Relaxed structures from a DFT study of the intrinsic stacking fault on (111) in a random zinc-blende Ga0.25Al0.75Sb alloy

They can include metastable forms and reference structures, such as a clean host or a free molecule. Learned potentials proposed many of the starting structures, and made any amorphous part.

The alloy (54 Al, 18 Ga and 72 Sb atoms), relaxed in r2SCAN:
144
Lattice="13.0839 -7.554 0 0 15.108 0 -2.1806 1.259 21.3989" pbc="T T T"
Al 8.727 -5.038 0.45
Al 10.917 -1.266 0.449
Ga 0.005 2.517 0.447
Al 10.908 6.297 0.448
Ga 2.177 -1.254 0.458
Al 6.537 -1.263 0.451
Al 4.353 2.518 0.457
Al 8.722 2.518 0.458
Ga 2.175 6.298 0.46
Al 6.533 6.298 0.457
Al 0.011 10.073 0.454
Al 4.354 10.075 0.462
Sb 8.722 -5.031 3.133
Sb 6.545 -1.261 3.134
Sb 10.923 -1.254 3.136
Sb 0.002 2.514 3.123
Sb 4.36 2.516 3.137
Sb 8.722 2.524 3.141
Sb 2.18 6.305 3.134
Sb 6.527 6.306 3.141
Sb 10.896 6.292 3.131
Sb 0.01 10.066 3.14
Sb 4.35 10.068 3.148
Sb 2.178 13.833 3.131
Al 10.909 -3.778 4.026
Al 4.359 -0.008 4.023
Al 8.731 0.001 4.024
Al 2.18 3.78 4.023
Al 6.535 3.784 4.034
Al 10.912 3.776 4.032
Ga 0.012 7.558 4.031
Ga 4.349 7.556 4.03
Al 8.718 7.559 4.031
Ga 2.176 11.325 4.032
Al 6.536 11.329 4.031
Al -0.005 15.101 4.021
Sb 10.907 -3.789 6.7
Sb 4.358 -0.002 6.696
Sb 8.726 0.002 6.695
Sb 2.188 3.776 6.699
Sb 6.538 3.782 6.706
Sb 10.911 3.785 6.704
Sb 4.36 7.545 6.689
Sb 0.002 7.55 6.691
Sb 8.728 7.561 6.704
Sb 2.172 11.339 6.692
Sb 6.537 11.332 6.701
Sb -0.007 15.107 6.697
Al 8.722 -2.52 7.588
Al 2.178 1.254 7.593
Al 6.54 1.256 7.59
Al 10.909 1.262 7.584
Al 0.004 5.031 7.586
Ga 4.36 5.037 7.582
Al 8.726 5.042 7.593
Al 2.182 8.815 7.579
Al 6.538 8.813 7.588
Ga 10.905 8.808 7.587
Ga 0.002 12.598 7.584
Al 4.355 12.592 7.592
Sb 10.898 -6.291 10.248
Sb 4.363 5.03 10.245
Sb 0.014 12.595 10.246
Sb 4.359 -2.517 10.269
Sb 8.713 -2.512 10.259
Sb 2.182 1.243 10.264
Sb 6.545 1.242 10.263
Sb 10.915 1.259 10.258
Sb 0.003 5.034 10.259
Sb 8.726 5.035 10.263
Sb 2.197 8.819 10.256
Sb 6.527 8.818 10.261
Al 10.901 -1.26 11.148
Al -0.001 2.51 11.146
Al 4.363 2.509 11.143
Al 8.726 2.51 11.148
Al 2.187 6.297 11.143
Al 6.539 6.296 11.145
Al 10.913 6.299 11.141
Al 0.015 10.078 11.143
Al 8.711 10.077 11.143
Ga 6.535 -1.268 11.153
Ga 4.361 10.085 11.157
Ga 2.181 13.841 11.153
Sb 6.54 -1.265 13.813
Sb 10.907 -1.261 13.819
Sb -0.008 2.508 13.821
Sb 4.359 2.518 13.816
Sb 8.727 2.516 13.82
Sb 2.18 6.295 13.817
Sb 6.541 6.297 13.819
Sb 10.908 6.302 13.817
Sb 0.012 10.081 13.816
Sb 4.359 10.085 13.818
Sb 8.708 10.077 13.816
Sb 2.166 13.847 13.816
Ga 6.537 -3.771 14.701
Al 10.893 -3.782 14.713
Al 4.356 -0.005 14.701
Al 8.726 -0.007 14.71
Al 2.175 3.773 14.709
Al 6.542 3.776 14.708
Al 10.911 3.779 14.71
Al 0.001 7.561 14.707
Al 4.36 7.56 14.707
Al 8.725 7.56 14.71
Ga 2.183 11.339 14.699
Ga -0.004 15.105 14.706
Sb 6.552 -3.769 17.366
Sb 10.897 -3.784 17.386
Sb -0.01 0.004 17.368
Sb 4.36 0.003 17.374
Sb 8.732 -0.011 17.385
Sb 2.174 3.782 17.381
Sb 6.544 3.776 17.379
Sb 10.906 3.762 17.382
Sb -0.006 7.556 17.379
Sb 4.361 7.56 17.378
Sb 8.735 7.554 17.383
Sb 2.183 11.336 17.364
Ga 10.906 -6.292 18.273
Al 4.366 -2.517 18.264
Ga 8.728 -2.524 18.27
Al 2.172 1.26 18.271
Al 6.548 1.255 18.276
Ga 10.905 1.25 18.274
Al -0.011 5.039 18.283
Al 4.361 5.038 18.273
Al 8.729 5.031 18.276
Al 2.174 8.818 18.272
Al 6.551 8.819 18.267
Al -0.002 12.592 18.267
Sb 10.914 -6.29 20.95
Sb 8.732 -2.529 20.946
Sb 10.915 1.258 20.948
Sb 2.169 1.256 20.957
Sb 6.545 1.255 20.958
Sb -0.008 5.046 20.966
Sb 4.357 5.036 20.956
Sb 8.727 5.032 20.957
Sb 2.166 8.813 20.958
Sb 6.539 8.812 20.951
Sb 0.002 12.606 20.954
Sb 4.361 12.584 20.95

The alloy (54 Al, 18 Ga and 72 Sb atoms), relaxed in r2SCAN:
144
Lattice="13.0839 -7.554 0 0 15.108 0 0 -2.518 21.3991" pbc="T T T"
Al 8.719 -5.038 0.448
Al 10.905 -1.262 0.445
Al 0.011 2.513 0.448
Al 10.909 6.293 0.448
Al 0.007 10.073 0.447
Ga 2.186 -1.256 0.454
Al 6.532 -1.26 0.455
Ga 4.358 2.517 0.467
Al 8.713 2.518 0.459
Al 2.189 6.299 0.456
Al 6.533 6.297 0.46
Ga 4.359 10.078 0.463
Sb 8.728 -5.038 3.131
Sb 2.183 -1.261 3.128
Sb 6.54 -1.262 3.136
Sb 10.905 -1.255 3.133
Sb 0.016 2.524 3.136
Sb 4.361 2.526 3.138
Sb 8.707 2.526 3.143
Sb 13.077 2.513 3.13
Sb 2.189 6.292 3.141
Sb 6.53 6.29 3.147
Sb 10.903 6.298 3.132
Sb 4.36 10.057 3.135
Al 6.542 -3.785 4.024
Al 10.911 -3.775 4.024
Al 0.004 0 4.027
Al 4.363 0.002 4.027
Al 8.718 0.003 4.031
Ga 2.191 3.782 4.028
Ga 6.53 3.779 4.032
Al 10.899 3.781 4.03
Ga 4.358 7.548 4.033
Al 0.007 7.553 4.033
Al 8.717 7.551 4.028
Al 2.175 11.324 4.021
Sb 6.54 -3.779 6.697
Sb 10.906 -3.775 6.695
Sb 0.003 -0.012 6.701
Sb 4.369 -0.002 6.701
Sb 8.72 0.003 6.704
Sb 2.182 3.773 6.69
Sb 6.541 3.768 6.69
Sb 10.909 3.784 6.703
Sb 0.007 7.561 6.704
Sb 4.352 7.561 6.693
Sb 8.718 7.555 6.699
Sb 2.173 11.33 6.697
Al 10.902 -6.296 7.587
Al 4.359 -2.524 7.593
Al 8.721 -2.521 7.591
Al 2.184 1.254 7.586
Ga 6.542 1.26 7.581
Al 10.906 1.265 7.593
Al 0.006 5.039 7.585
Al 4.362 5.038 7.579
Al 8.72 5.036 7.587
Ga 2.182 8.821 7.584
Al 6.536 8.814 7.592
Ga 0.001 12.585 7.587
Sb 6.542 1.256 10.244
Sb 13.076 5.043 10.248
Sb 2.192 8.821 10.246
Sb 10.892 -6.286 10.259
Sb 4.36 -2.531 10.265
Sb 8.724 -2.531 10.263
Sb 2.182 1.261 10.259
Sb 10.905 1.261 10.263
Sb 0.01 5.04 10.258
Sb 4.376 5.046 10.256
Sb 8.706 5.045 10.261
Sb 6.537 8.816 10.269
Al 13.08 -5.035 11.148
Al 2.178 -1.265 11.146
Al 6.542 -1.266 11.143
Al 10.905 -1.264 11.148
Al 4.366 2.523 11.142
Al 8.718 2.522 11.145
Al 2.194 6.304 11.144
Al 10.89 6.302 11.144
Al 0.009 10.078 11.141
Ga 8.714 -5.043 11.153
Ga 6.541 6.309 11.157
Ga 4.36 10.066 11.153
Sb 8.722 -5.046 13.814
Sb 2.174 -1.273 13.821
Sb 6.542 -1.263 13.815
Sb 10.909 -1.263 13.82
Sb 0.006 2.513 13.82
Sb 4.363 2.515 13.816
Sb 8.724 2.517 13.818
Sb 2.194 6.3 13.817
Sb 6.541 6.304 13.818
Sb 10.891 6.298 13.817
Sb 0.008 10.075 13.817
Sb 4.349 10.068 13.815
Al 13.075 -7.562 14.714
Al 6.537 -3.785 14.702
Al 10.908 -3.786 14.708
Al 4.358 -0.008 14.706
Al 8.724 -0.003 14.708
Al 2.184 3.78 14.709
Al 6.542 3.779 14.708
Al 10.907 3.781 14.709
Al 0.01 7.554 14.711
Ga 4.365 7.56 14.697
Ga 8.718 7.557 14.702
Ga 2.178 11.326 14.708
Sb 13.078 -7.56 17.387
Sb 6.538 -3.774 17.376
Sb 10.911 -3.786 17.383
Sb 4.357 0.004 17.377
Sb 8.723 0 17.379
Sb 2.176 3.78 17.382
Sb 6.542 3.782 17.38
Sb 10.914 3.778 17.381
Sb 0.002 7.542 17.383
Sb 4.363 7.561 17.361
Sb 8.73 7.562 17.367
Sb 2.173 11.335 17.37
Ga 10.906 -6.299 18.267
Al 4.353 -2.513 18.274
Al 8.726 -2.521 18.275
Al 2.176 1.259 18.281
Al 6.539 1.26 18.277
Al 10.907 1.256 18.275
Ga -0.001 5.029 18.27
Al 4.358 5.046 18.271
Al 8.73 5.042 18.269
Al 2.182 8.814 18.27
Al 6.543 8.814 18.267
Ga 0.002 12.59 18.27
Sb 10.906 -6.302 20.943
Sb 0.004 5.034 20.944
Sb 0.012 12.581 20.946
Sb 4.351 -2.509 20.962
Sb 8.717 -2.52 20.956
Sb 2.194 1.26 20.962
Sb 6.527 1.257 20.961
Sb 10.9 1.255 20.956
Sb 8.722 5.032 20.953
Sb 4.361 5.055 20.957
Sb 2.194 8.822 20.958
Sb 6.531 8.809 20.954

The alloy (54 Al, 18 Ga and 72 Sb atoms), relaxed in r2SCAN:
144
Lattice="13.0839 -7.554 0 0 15.108 0 2.1806 1.259 21.3992" pbc="T T T"
Al 13.087 -5.04 0.443
Al 10.901 -1.265 0.441
Al 13.088 2.517 0.45
Al 2.184 13.852 0.448
Ga 6.538 -1.257 0.462
Ga 4.369 2.519 0.461
Al 8.713 2.517 0.457
Al 2.193 6.294 0.454
Ga 6.537 6.297 0.464
Al 10.897 6.296 0.452
Al 4.371 10.076 0.46
Al 8.714 10.072 0.457
Sb 13.081 -5.034 3.128
Sb 6.54 -1.276 3.134
Sb 10.909 -1.264 3.127
Sb 4.365 2.516 3.132
Sb 8.722 2.514 3.137
Sb 13.086 2.523 3.136
Sb 2.198 6.305 3.14
Sb 6.541 6.304 3.136
Sb 10.89 6.304 3.138
Sb 4.371 10.069 3.144
Sb 8.711 10.067 3.145
Sb 2.172 13.848 3.13
Al 10.897 -3.78 4.028
Al 4.356 -0.008 4.022
Al 8.723 -0.01 4.022
Al 13.09 0.002 4.024
Al 2.183 3.778 4.024
Al 6.545 3.78 4.028
Al 10.898 3.782 4.031
Ga 4.374 7.561 4.031
Ga 8.712 7.555 4.029
Al 13.078 7.559 4.031
Al 2.188 11.332 4.033
Ga 6.54 11.324 4.034
Sb 10.898 -3.776 6.699
Sb 4.354 -0.002 6.697
Sb 8.721 -0.002 6.695
Sb 13.087 0.003 6.695
Sb 2.183 3.765 6.699
Sb 6.55 3.776 6.702
Sb 10.901 3.782 6.704
Sb 8.723 7.546 6.688
Sb 4.364 7.55 6.692
Sb 13.089 7.562 6.704
Sb 2.188 11.339 6.704
Sb 6.534 11.339 6.693
Al 8.717 -2.516 7.592
Al 13.083 -2.52 7.588
Ga 2.182 1.254 7.587
Al 6.54 1.253 7.592
Al 10.901 1.256 7.59
Al 4.364 5.031 7.586
Ga 8.723 5.037 7.581
Al 13.087 5.043 7.593
Al 2.186 8.816 7.584
Al 6.544 8.815 7.58
Al 10.9 8.813 7.588
Ga 4.362 12.597 7.585
Sb 2.171 1.263 10.248
Sb 8.721 5.03 10.245
Sb 4.371 12.595 10.247
Sb 8.717 -2.517 10.269
Sb 13.071 -2.512 10.259
Sb 6.539 1.243 10.264
Sb 10.902 1.243 10.263
Sb 4.36 5.034 10.259
Sb 13.084 5.035 10.263
Sb 2.188 8.814 10.258
Sb 6.555 8.819 10.257
Sb 10.885 8.819 10.261
Al 13.069 -5.031 11.144
Al 4.358 2.509 11.147
Al 8.722 2.509 11.142
Al 13.084 2.511 11.148
Al 2.176 6.294 11.148
Al 6.545 6.297 11.143
Al 10.897 6.296 11.145
Al 4.374 10.078 11.144
Al 2.188 13.853 11.142
Ga 6.539 -1.267 11.153
Ga 10.894 -1.268 11.153
Ga 8.72 10.085 11.157
Sb 13.073 -5.03 13.816
Sb 6.531 -1.261 13.815
Sb 10.905 -1.266 13.813
Sb 4.357 2.507 13.821
Sb 8.725 2.518 13.814
Sb 13.091 2.516 13.82
Sb 2.189 6.294 13.82
Sb 6.545 6.295 13.817
Sb 10.906 6.296 13.818
Sb 4.377 10.08 13.817
Sb 8.723 10.085 13.817
Sb 2.191 13.857 13.818
Ga 10.9 -3.772 14.701
Ga 4.361 -0.002 14.709
Al 8.72 -0.005 14.698
Al 13.089 -0.006 14.71
Al 2.174 3.772 14.713
Al 6.54 3.772 14.707
Al 10.906 3.776 14.71
Al 4.366 7.561 14.71
Al 8.725 7.559 14.706
Al 13.088 7.56 14.709
Al 2.191 11.334 14.709
Ga 6.548 11.339 14.699
Sb 10.909 -3.772 17.367
Sb 4.354 0.005 17.372
Sb 8.72 0.003 17.371
Sb 13.09 -0.01 17.385
Sb 2.174 3.772 17.385
Sb 6.538 3.782 17.379
Sb 10.902 3.776 17.382
Sb 4.356 7.556 17.383
Sb 8.723 7.558 17.377
Sb 13.091 7.553 17.38
Sb 2.18 11.317 17.38
Sb 6.546 11.336 17.363
Al 8.726 -2.513 18.266
Ga 13.084 -2.524 18.266
Ga 2.178 1.26 18.265
Al 6.54 1.263 18.274
Al 10.903 1.254 18.278
Al 4.356 5.035 18.281
Al 8.719 5.04 18.279
Al 13.087 5.032 18.276
Ga 2.179 8.805 18.272
Al 6.542 8.818 18.272
Al 10.908 8.817 18.272
Al 4.36 12.588 18.265
Sb 13.081 -2.527 20.941
Sb 2.179 1.254 20.94
Sb 2.185 8.808 20.946
Sb 8.722 -2.503 20.954
Sb 6.552 1.268 20.961
Sb 10.891 1.254 20.96
Sb 4.374 5.03 20.963
Sb 8.714 5.046 20.965
Sb 13.08 5.032 20.957
Sb 6.554 8.817 20.957
Sb 10.89 8.81 20.958
Sb 4.369 12.589 20.95

The alloy (54 Al, 18 Ga and 72 Sb atoms), relaxed in r2SCAN:
144
Lattice="13.0839 -7.554 0 0 15.108 0 0 -2.518 21.399" pbc="T T T"
Al 10.909 -6.293 0.427
Ga 4.358 -2.512 0.435
Al 8.716 -2.517 0.432
Ga 2.183 1.26 0.437
Al 6.532 1.264 0.443
Al 10.905 1.258 0.435
Al 0.004 5.032 0.432
Ga 4.36 5.033 0.447
Al 8.717 5.038 0.44
Al 2.187 8.809 0.435
Al 6.535 8.811 0.44
Al 0.011 12.594 0.433
Sb 10.898 -6.298 3.113
Sb 4.359 -2.51 3.109
Sb 8.723 -2.518 3.116
Sb 2.179 1.269 3.113
Sb 6.543 1.272 3.124
Sb 10.912 1.254 3.121
Sb 0.009 5.032 3.119
Sb 4.363 5.038 3.123
Sb 8.712 5.029 3.124
Sb 2.192 8.807 3.12
Sb 6.529 8.805 3.122
Sb 0.002 12.591 3.116
Al 6.536 -3.779 4.011
Al 10.907 -3.779 4.015
Al 0 0.003 4.017
Al 4.363 0.011 4.014
Al 8.723 0.005 4.021
Ga 2.188 3.779 4.009
Ga 6.535 3.78 4.021
Al 10.903 3.776 4.019
Al 0.014 7.55 4.024
Ga 4.359 7.548 4.021
Al 8.713 7.55 4.017
Al 2.184 11.329 4.015
Sb 6.537 -3.776 6.695
Sb 10.904 -3.776 6.697
Sb 0.001 -0.012 6.702
Sb 4.37 0 6.701
Sb 8.72 0.006 6.706
Sb 2.181 3.772 6.686
Sb 6.543 3.769 6.692
Sb 10.912 3.784 6.704
Sb 0.01 7.56 6.706
Sb 4.351 7.559 6.694
Sb 8.716 7.554 6.7
Sb 2.174 11.329 6.702
Al 10.9 -6.298 7.592
Al 4.359 -2.522 7.598
Al 8.719 -2.52 7.593
Al 2.184 1.254 7.588
Ga 6.542 1.26 7.589
Al 10.908 1.265 7.596
Al 0.006 5.037 7.587
Al 4.361 5.035 7.582
Al 8.721 5.035 7.591
Ga 2.183 8.82 7.593
Al 6.534 8.816 7.592
Ga 0.002 12.585 7.594
Sb 10.891 -6.288 10.263
Sb 4.361 -2.533 10.268
Sb 8.724 -2.534 10.266
Sb 2.181 1.259 10.26
Sb 6.543 1.254 10.251
Sb 10.906 1.258 10.266
Sb 0.01 5.036 10.261
Sb 4.375 5.042 10.258
Sb 8.706 5.043 10.264
Sb 13.076 5.041 10.254
Sb 2.193 8.818 10.253
Sb 6.537 8.815 10.27
Al 2.179 -1.266 11.149
Al 6.543 -1.268 11.146
Al 4.365 2.521 11.146
Al 8.72 2.521 11.148
Al 2.194 6.301 11.148
Al 10.89 6.301 11.149
Al 0.008 10.076 11.145
Ga 8.713 -5.044 11.156
Al 13.08 -5.037 11.151
Al 10.905 -1.266 11.151
Ga 6.54 6.309 11.158
Ga 4.361 10.065 11.157
Sb 8.722 -5.041 13.816
Sb 2.174 -1.269 13.824
Sb 6.543 -1.258 13.818
Sb 10.909 -1.259 13.824
Sb 0.005 2.517 13.822
Sb 4.363 2.518 13.82
Sb 8.725 2.521 13.822
Sb 2.194 6.303 13.821
Sb 6.541 6.309 13.819
Sb 10.891 6.303 13.822
Sb 0.007 10.08 13.821
Sb 4.348 10.07 13.819
Al 13.076 -7.558 14.718
Al 6.537 -3.782 14.703
Al 10.907 -3.782 14.711
Al 4.357 -0.006 14.709
Al 8.724 0.001 14.712
Al 2.183 3.782 14.713
Al 6.543 3.783 14.708
Al 10.908 3.785 14.714
Al 0.01 7.557 14.714
Ga 4.365 7.561 14.703
Ga 8.717 7.561 14.705
Ga 2.178 11.328 14.709
Sb 13.077 -7.56 17.391
Sb 6.539 -3.776 17.377
Sb 10.91 -3.787 17.386
Sb 4.358 -0.001 17.381
Sb 8.723 0 17.385
Sb 2.172 3.775 17.386
Sb 6.545 3.78 17.379
Sb 10.916 3.777 17.387
Sb 0.001 7.538 17.387
Sb 4.364 7.552 17.367
Sb 8.73 7.561 17.371
Sb 2.17 11.332 17.371
Ga 10.905 -6.299 18.266
Al 4.352 -2.521 18.27
Al 8.725 -2.522 18.273
Ga 13.081 -2.527 18.271
Al 2.177 1.255 18.281
Al 6.538 1.261 18.273
Al 10.909 1.255 18.275
Al 4.358 5.034 18.268
Al 8.731 5.041 18.267
Al 2.182 8.81 18.264
Al 6.542 8.814 18.264
Ga 0.004 12.593 18.27
Sb 10.9 -6.293 20.928
Sb 4.352 -2.521 20.946
Sb 8.716 -2.513 20.943
Sb 6.531 1.266 20.946
Sb 10.905 1.262 20.945
Sb 0.003 5.035 20.932
Sb 4.362 5.023 20.942
Sb 8.722 5.041 20.939
Sb 2.194 8.813 20.939
Sb 6.529 8.815 20.94
Sb 0.013 12.596 20.933
Sb 2.192 1.254 20.952

The alloy (54 Al, 18 Ga and 72 Sb atoms), relaxed in r2SCAN:
144
Lattice="13.0839 -7.554 0 0 15.108 0 2.1806 1.259 21.3992" pbc="T T T"
Al 8.713 -2.52 0.433
Al 13.083 -2.522 0.429
Ga 2.182 1.256 0.43
Al 6.531 1.261 0.441
Al 10.903 1.258 0.433
Ga 4.36 5.036 0.442
Al 8.719 5.042 0.44
Al 13.095 5.039 0.435
Al 2.188 8.809 0.437
Al 6.538 8.813 0.446
Al 10.906 8.814 0.431
Ga 4.361 12.592 0.437
Sb 8.709 -2.526 3.118
Sb 13.073 -2.521 3.114
Sb 2.178 1.258 3.104
Sb 6.54 1.267 3.122
Sb 10.904 1.259 3.117
Sb 4.362 5.048 3.116
Sb 8.725 5.05 3.123
Sb 13.093 5.033 3.119
Sb 2.193 8.806 3.121
Sb 6.544 8.813 3.134
Sb 10.893 8.806 3.118
Sb 4.373 12.585 3.111
Al 10.89 -3.783 4.017
Al 4.36 -0.002 4.011
Al 8.719 -0.004 4.015
Al 13.089 -0.002 4.016
Al 2.178 3.779 4.008
Al 6.545 3.79 4.02
Al 10.905 3.782 4.02
Ga 4.37 7.556 4.019
Ga 8.718 7.556 4.025
Al 13.083 7.555 4.017
Al 2.195 11.327 4.018
Ga 6.538 11.327 4.02
Sb 10.894 -3.777 6.7
Sb 4.351 -0.001 6.699
Sb 8.72 0 6.698
Sb 13.087 0.001 6.698
Sb 2.182 3.764 6.696
Sb 6.552 3.778 6.705
Sb 10.902 3.783 6.705
Sb 4.362 7.548 6.692
Sb 8.726 7.545 6.694
Sb 13.092 7.563 6.703
Sb 2.193 11.339 6.703
Sb 6.53 11.339 6.693
Al 8.714 -2.516 7.594
Al 13.081 -2.522 7.59
Ga 2.182 1.256 7.594
Al 6.538 1.254 7.595
Al 10.901 1.257 7.594
Al 4.363 5.029 7.588
Ga 8.725 5.037 7.591
Al 13.09 5.043 7.593
Al 2.187 8.816 7.588
Al 6.543 8.814 7.581
Al 10.902 8.813 7.593
Ga 4.363 12.599 7.593
Sb 8.718 -2.516 10.271
Sb 13.072 -2.511 10.262
Sb 6.541 1.244 10.267
Sb 10.905 1.244 10.266
Sb 2.173 1.264 10.254
Sb 4.361 5.035 10.26
Sb 8.724 5.032 10.252
Sb 13.087 5.036 10.264
Sb 2.19 8.815 10.261
Sb 6.557 8.82 10.258
Sb 10.888 8.82 10.266
Sb 4.373 12.595 10.253
Al 13.071 -5.029 11.149
Al 4.359 2.51 11.15
Al 8.723 2.508 11.146
Al 6.546 6.298 11.145
Al 10.901 6.298 11.149
Al 4.375 10.077 11.148
Al 2.188 13.853 11.145
Ga 6.541 -1.266 11.156
Ga 10.895 -1.267 11.155
Al 13.086 2.512 11.152
Al 2.176 6.295 11.151
Ga 8.721 10.085 11.159
Sb 13.07 -5.031 13.822
Sb 6.527 -1.264 13.818
Sb 10.901 -1.267 13.816
Sb 4.353 2.505 13.824
Sb 8.721 2.515 13.818
Sb 13.088 2.515 13.824
Sb 2.184 6.291 13.822
Sb 6.541 6.292 13.819
Sb 10.904 6.295 13.822
Sb 4.372 10.076 13.821
Sb 8.72 10.082 13.82
Sb 2.186 13.853 13.821
Ga 10.897 -3.772 14.705
Ga 4.357 -0.005 14.709
Al 8.716 -0.007 14.703
Al 13.086 -0.008 14.712
Al 2.172 3.771 14.718
Al 6.537 3.769 14.709
Al 10.903 3.775 14.713
Al 4.363 7.557 14.713
Al 8.721 7.557 14.708
Al 13.087 7.56 14.714
Al 2.189 11.332 14.715
Ga 6.544 11.336 14.702
Sb 10.912 -3.767 17.37
Sb 4.352 0.004 17.371
Sb 8.722 0.004 17.377
Sb 13.093 -0.008 17.386
Sb 2.176 3.774 17.391
Sb 6.541 3.78 17.381
Sb 10.906 3.779 17.385
Sb 4.356 7.556 17.387
Sb 8.727 7.56 17.379
Sb 13.098 7.557 17.387
Sb 2.184 11.319 17.387
Sb 6.546 11.333 17.366
Al 8.724 -2.514 18.264
Ga 13.087 -2.52 18.266
Ga 2.185 1.264 18.27
Al 6.534 1.258 18.269
Al 10.908 1.257 18.273
Al 4.359 5.035 18.28
Al 8.721 5.04 18.274
Al 13.091 5.035 18.275
Ga 2.18 8.806 18.271
Al 6.541 8.815 18.269
Al 10.913 8.821 18.266
Al 4.364 12.59 18.266
Sb 8.71 -2.518 20.939
Sb 13.077 -2.519 20.928
Sb 2.19 1.263 20.933
Sb 6.533 1.253 20.944
Sb 10.896 1.261 20.943
Sb 8.714 5.042 20.947
Sb 13.086 5.04 20.945
Sb 2.184 8.812 20.932
Sb 6.545 8.803 20.944
Sb 10.902 8.819 20.939
Sb 4.375 12.59 20.941
Sb 4.371 5.03 20.951

The alloy (54 Al, 18 Ga and 72 Sb atoms), relaxed in r2SCAN:
144
Lattice="13.0839 -7.554 0 0 15.108 0 -2.1806 1.259 21.3991" pbc="T T T"
Al 10.909 -6.293 0.427
Al 8.716 -2.519 0.432
Ga 2.183 1.256 0.431
Al 6.532 1.261 0.44
Al 10.908 1.256 0.436
Al 0.001 5.035 0.434
Ga 4.359 5.035 0.439
Al 8.721 5.039 0.44
Al 2.184 8.81 0.441
Al 6.535 8.811 0.442
Al 0.014 12.592 0.435
Ga 4.355 12.592 0.437
Sb 10.904 -6.294 3.113
Sb 8.717 -2.524 3.116
Sb 2.177 1.266 3.107
Sb 6.542 1.261 3.121
Sb 10.918 1.253 3.122
Sb -0.004 5.05 3.121
Sb 4.362 5.048 3.113
Sb 8.732 5.034 3.123
Sb 2.181 8.813 3.13
Sb 6.53 8.804 3.125
Sb 0.015 12.586 3.12
Sb 4.349 12.584 3.11
Al 10.902 -3.776 4.021
Al 0.002 -0.002 4.016
Al 4.354 -0.002 4.007
Al 8.728 -0.002 4.015
Al 2.182 3.788 4.01
Al 6.541 3.785 4.019
Al 10.919 3.773 4.021
Ga 0.009 7.558 4.025
Ga 4.354 7.552 4.02
Al 8.722 7.555 4.021
Ga 2.183 11.326 4.02
Al 6.53 11.326 4.013
Sb 10.902 -3.79 6.705
Sb 4.356 0 6.693
Sb 8.724 0.002 6.697
Sb 2.191 3.777 6.698
Sb 6.538 3.785 6.704
Sb 10.914 3.784 6.705
Sb 0 7.549 6.696
Sb 4.363 7.543 6.691
Sb 8.73 7.562 6.706
Sb 2.172 11.338 6.693
Sb 6.532 11.332 6.697
Sb -0.008 15.107 6.703
Al 4.353 -2.514 7.594
Al 8.717 -2.52 7.591
Al 2.178 1.255 7.596
Al 6.538 1.258 7.591
Al 10.908 1.262 7.59
Al 0.004 5.028 7.588
Ga 4.361 5.037 7.59
Al 8.728 5.042 7.594
Al 2.182 8.814 7.582
Al 6.539 8.814 7.59
Ga 10.905 8.808 7.597
Ga 0.003 12.598 7.592
Sb 10.895 -6.29 10.256
Sb 4.357 -2.516 10.271
Sb 8.709 -2.511 10.262
Sb 2.18 1.245 10.267
Sb 6.543 1.244 10.264
Sb 10.912 1.261 10.263
Sb 0.001 5.035 10.261
Sb 4.362 5.031 10.251
Sb 8.724 5.036 10.265
Sb 2.196 8.821 10.259
Sb 6.526 8.82 10.263
Sb 0.012 12.595 10.253
Al 10.899 -1.26 11.15
Al 4.362 2.509 11.146
Al 2.185 6.298 11.146
Al 6.539 6.298 11.148
Al 10.911 6.298 11.146
Al 0.014 10.077 11.148
Al 8.708 10.078 11.149
Ga 6.533 -1.267 11.156
Al -0.001 2.51 11.15
Al 8.724 2.512 11.152
Ga 4.361 10.086 11.159
Ga 2.181 13.842 11.156
Sb 6.543 -1.267 13.816
Sb 10.91 -1.263 13.822
Sb -0.005 2.505 13.824
Sb 4.364 2.516 13.818
Sb 8.73 2.515 13.824
Sb 2.184 6.292 13.82
Sb 6.547 6.295 13.822
Sb 10.912 6.299 13.821
Sb 0.015 10.077 13.821
Sb 4.363 10.083 13.82
Sb 8.711 10.077 13.822
Sb 2.17 13.844 13.818
Ga 6.538 -3.772 14.706
Al 10.897 -3.783 14.717
Al 4.357 -0.007 14.703
Al 8.728 -0.008 14.711
Al 2.178 3.769 14.71
Al 6.545 3.775 14.712
Al 10.914 3.778 14.714
Al 0.004 7.557 14.712
Al 4.363 7.558 14.708
Al 8.728 7.56 14.714
Ga 2.186 11.336 14.702
Ga -0.001 15.103 14.709
Sb 6.547 -3.766 17.371
Sb 10.894 -3.78 17.39
Sb 4.357 0.004 17.377
Sb 8.728 -0.007 17.386
Sb 2.175 3.78 17.382
Sb 6.542 3.78 17.385
Sb 10.902 3.765 17.387
Sb -0.01 7.555 17.386
Sb 4.362 7.56 17.38
Sb 8.733 7.557 17.387
Sb 2.182 11.333 17.366
Sb -0.012 15.111 17.37
Ga 10.905 -6.291 18.269
Al 4.359 -2.513 18.265
Ga 8.723 -2.52 18.266
Al 2.169 1.259 18.269
Al 6.544 1.257 18.273
Ga 10.9 1.252 18.27
Al -0.006 5.035 18.28
Al 4.357 5.04 18.273
Al 8.727 5.035 18.276
Al 2.175 8.815 18.269
Al 6.548 8.821 18.267
Al 0 12.589 18.264
Sb 10.915 -6.292 20.932
Sb 8.719 -2.517 20.928
Sb 2.171 1.253 20.945
Sb 6.538 1.263 20.943
Sb 10.908 1.258 20.932
Sb 4.353 5.042 20.946
Sb 8.727 5.038 20.946
Sb 2.18 8.804 20.943
Sb 6.542 8.818 20.939
Sb 0.013 12.588 20.939
Sb 4.348 12.591 20.94
Sb 0.009 5.03 20.952
